Relaxed structures: Fm-3m TiC(100) on Fm-3m LaS(100)

9 cells of TiC(100) on 5 of LaS(100), with [01-1] along [01-3]; the film is strained by +1.1% and +1.1% in the plane and −0.3% along its normal. The learned potential PET-MAD placed the film on the substrate, for up to three pairs of terminations. DFT then relaxed up to 6 Å on each side of the interface, with the rest of the substrate held and the rest of the film rigid, and the same atoms of each slab alone.

The interface (54 C, 20 La, 20 S and 54 Ti atoms), relaxed in r2SCAN+rVV10:
148
Lattice="4.1477 8.2953 0 -8.2953 4.1477 0 0 0 35.84" pbc="T T F"
S -0.001 0.006 6.57
S -4.149 4.153 6.57
S -0.001 4.153 6.57
S -4.149 8.301 6.57
S -0.001 8.301 6.57
La -2.076 2.08 6.817
La -6.224 6.227 6.817
La -2.076 6.227 6.817
La 2.072 6.227 6.817
La -2.076 10.375 6.817
La 0 0.004 9.614
S -2.076 2.078 9.623
La -4.148 4.152 9.614
La 0 4.152 9.614
S -6.223 6.226 9.623
S -2.076 6.226 9.623
S 2.072 6.226 9.623
La -4.148 8.3 9.614
La 0 8.3 9.614
S -2.076 10.374 9.623
La -2.071 2.074 12.51
La -6.215 6.223 12.525
La -2.072 6.227 12.517
La 2.069 6.23 12.525
La -2.074 10.38 12.512
S -4.148 4.152 12.619
S 0.004 8.301 12.623
S 0.002 0.004 12.653
S 0.006 4.154 12.677
S -4.151 8.3 12.685
S -2.057 2.073 15.332
S -2.089 10.381 15.34
S -6.184 6.241 15.409
S -2.074 6.234 15.361
S 2.048 6.207 15.413
La -4.207 4.112 15.753
La -8.284 4.157 15.788
La -0.027 4.21 15.834
La -4.131 8.258 15.846
La 0.069 8.328 15.759
C -4.78 4.056 18.318
C 0.715 8.255 18.319
C -7.617 5.437 18.391
C -0.629 5.425 18.391
C -3.447 6.875 18.409
C -6.179 8.229 18.356
C -4.748 11.008 18.387
C -2.026 2.734 18.519
Ti -5.52 6.158 18.503
Ti 1.455 6.152 18.493
C -2.039 9.562 18.499
Ti -2.689 4.77 18.608
Ti -1.381 7.526 18.601
Ti 2.782 8.952 18.615
Ti 0.042 10.303 18.614
Ti -2.706 11.643 18.597
Ti 0.028 3.364 18.681
Ti -4.096 8.93 18.69
C -2.728 4.78 20.63
C -5.497 6.145 20.597
C 1.427 6.158 20.594
C -1.339 7.521 20.627
C 2.793 8.911 20.634
C 0.038 10.3 20.634
C -2.715 11.684 20.628
Ti -2.045 2.697 20.697
C 0.052 3.381 20.658
Ti -4.8 4.091 20.68
Ti -7.55 5.444 20.674
Ti -0.633 5.471 20.673
Ti -3.434 6.83 20.675
Ti -6.183 8.226 20.679
Ti 0.728 8.21 20.68
C -4.119 8.921 20.663
Ti -2.023 9.606 20.693
Ti -4.812 11.003 20.676
C -2.034 2.698 22.796
Ti 0.041 3.384 22.817
C -4.8 4.078 22.782
Ti -2.722 4.77 22.813
C -7.566 5.458 22.786
C -0.649 5.46 22.785
Ti -5.49 6.152 22.804
Ti 1.421 6.15 22.804
C -3.42 6.843 22.786
Ti -1.345 7.532 22.812
C -6.182 8.225 22.783
C 0.732 8.224 22.782
Ti -4.109 8.918 22.818
Ti 2.805 8.914 22.813
C -2.034 9.604 22.794
Ti 0.039 10.299 22.817
C -4.798 10.992 22.785
Ti -2.726 11.683 22.812
Ti -2.034 2.696 24.95
Ti -4.8 4.078 24.95
Ti -7.565 5.461 24.95
Ti -0.652 5.461 24.95
Ti -3.417 6.843 24.95
Ti -6.182 8.226 24.95
Ti 0.731 8.226 24.95
Ti -2.034 9.609 24.95
Ti -4.8 10.991 24.95
C 0.04 3.385 24.956
C -2.725 4.767 24.956
C -5.49 6.15 24.956
C 1.423 6.15 24.956
C -1.343 7.532 24.956
C -4.108 8.915 24.956
C 2.805 8.915 24.956
C 0.04 10.297 24.956
C -2.725 11.68 24.956
C -2.036 2.694 27.1
Ti 0.04 3.387 27.086
C -4.801 4.077 27.1
Ti -2.725 4.77 27.086
C -7.566 5.459 27.1
C -0.653 5.459 27.1
Ti -5.491 6.152 27.086
Ti 1.422 6.152 27.086
C -3.418 6.842 27.1
Ti -1.343 7.535 27.086
C -6.183 8.225 27.1
C 0.729 8.225 27.1
Ti -4.108 8.918 27.086
Ti 2.805 8.918 27.086
C -2.036 9.607 27.1
Ti 0.04 10.3 27.086
C -4.801 10.99 27.1
Ti -2.725 11.683 27.086
Ti -2.035 2.695 29.164
Ti -4.8 4.078 29.164
Ti -7.565 5.46 29.164
Ti -0.652 5.46 29.164
Ti -3.417 6.843 29.164
Ti -6.182 8.226 29.164
Ti 0.73 8.226 29.164
Ti -2.035 9.608 29.164
Ti -4.8 10.991 29.164
C 0.039 3.386 29.26
C -2.726 4.769 29.26
C -5.491 6.152 29.26
C 1.422 6.152 29.26
C -1.343 7.534 29.26
C -4.108 8.917 29.26
C 2.805 8.917 29.26
C 0.039 10.299 29.26
C -2.726 11.682 29.26

The strained slab of Fm-3m TiC(100) alone (54 C and 54 Ti atoms), relaxed in r2SCAN+rVV10:
108
Lattice="4.1477 8.2953 0 -8.2953 4.1477 0 0 0 24" pbc="T T F"
C -2.032 2.694 6.611
C -4.797 4.077 6.611
C -7.562 5.459 6.611
C -0.649 5.459 6.611
C -3.414 6.842 6.611
C -6.179 8.224 6.611
C 0.734 8.224 6.611
C -2.032 9.607 6.611
C -4.797 10.989 6.611
Ti 0.043 3.386 6.699
Ti -2.722 4.768 6.699
Ti -5.488 6.151 6.699
Ti 1.425 6.151 6.699
Ti -1.34 7.533 6.699
Ti -4.105 8.916 6.699
Ti 2.808 8.916 6.699
Ti 0.043 10.298 6.699
Ti -2.722 11.681 6.699
Ti -2.031 2.694 8.784
C 0.043 3.385 8.767
Ti -4.796 4.077 8.784
C -2.723 4.768 8.767
Ti -7.561 5.459 8.784
Ti -0.649 5.459 8.784
C -5.488 6.151 8.767
C 1.425 6.151 8.767
Ti -3.414 6.842 8.784
C -1.34 7.533 8.767
Ti -6.179 8.224 8.784
Ti 0.734 8.224 8.784
C -4.105 8.916 8.767
C 2.808 8.916 8.767
Ti -2.031 9.607 8.784
C 0.043 10.298 8.767
Ti -4.796 10.989 8.784
C -2.723 11.681 8.767
C -2.031 2.694 10.917
Ti 0.043 3.385 10.928
C -4.796 4.076 10.917
Ti -2.722 4.768 10.928
C -7.561 5.459 10.917
C -0.649 5.459 10.917
Ti -5.487 6.15 10.928
Ti 1.425 6.15 10.928
C -3.414 6.841 10.917
Ti -1.34 7.533 10.928
C -6.179 8.224 10.917
C 0.734 8.224 10.917
Ti -4.105 8.915 10.928
Ti 2.808 8.915 10.928
C -2.031 9.606 10.917
Ti 0.043 10.298 10.928
C -4.796 10.989 10.917
Ti -2.722 11.68 10.928
Ti -2.031 2.695 13.074
C 0.043 3.383 13.081
Ti -4.796 4.077 13.074
C -2.722 4.766 13.081
Ti -7.561 5.46 13.074
Ti -0.648 5.46 13.074
C -5.487 6.148 13.081
C 1.426 6.148 13.081
Ti -3.414 6.842 13.074
C -1.339 7.531 13.081
Ti -6.179 8.225 13.074
Ti 0.734 8.225 13.074
C -4.104 8.914 13.081
C 2.808 8.914 13.081
Ti -2.031 9.607 13.074
C 0.043 10.296 13.081
Ti -4.796 10.99 13.074
C -2.722 11.679 13.081
C -2.032 2.693 15.225
Ti 0.043 3.386 15.211
C -4.797 4.075 15.225
Ti -2.722 4.769 15.211
C -7.563 5.458 15.225
C -0.65 5.458 15.225
Ti -5.487 6.151 15.211
Ti 1.425 6.151 15.211
C -3.415 6.841 15.225
Ti -1.34 7.534 15.211
C -6.18 8.223 15.225
C 0.733 8.223 15.225
Ti -4.105 8.916 15.211
Ti 2.808 8.916 15.211
C -2.032 9.606 15.225
Ti 0.043 10.299 15.211
C -4.797 10.988 15.225
Ti -2.722 11.681 15.211
Ti -2.031 2.694 17.289
Ti -4.796 4.077 17.289
Ti -7.561 5.459 17.289
Ti -0.649 5.459 17.289
Ti -3.414 6.842 17.289
Ti -6.179 8.224 17.289
Ti 0.734 8.224 17.289
Ti -2.031 9.607 17.289
Ti -4.796 10.989 17.289
C 0.043 3.385 17.384
C -2.722 4.768 17.384
C -5.487 6.15 17.384
C 1.425 6.15 17.384
C -1.34 7.533 17.384
C -4.105 8.915 17.384
C 2.808 8.915 17.384
C 0.043 10.298 17.384
C -2.722 11.681 17.384
